Relaxed structures from a DFT study of gaseous NiHI; name: hydridoiodonickel

They can include metastable forms and fragments. An ion may have rearranged or come apart. Learned potentials proposed many of the starting structures.

The neutral form of NiHI (1 H, 1 I and 1 Ni atoms, triplet), relaxed in ωB97X-D3(BJ):
3
pbc="F F F"
Ni 0.219 -0.304 0.279
H 1.69 0.008 0.44
I -1.909 0.296 -0.72

The cation of NiHI (1 H, 1 I and 1 Ni atoms, charge +1, doublet), relaxed in ωB97X-D3(BJ):
3
pbc="F F F"
Ni -0.494 -1.442 0.931
H 1.032 0.888 -0.385
I -0.538 0.554 -0.546

The anion of NiHI (1 H, 1 I and 1 Ni atoms, charge -1, doublet), relaxed in ωB97X-D3(BJ):
3
pbc="F F F"
Ni 0.278 -0.077 0.127
H 1.637 -0.45 0.754
I -1.915 0.527 -0.881
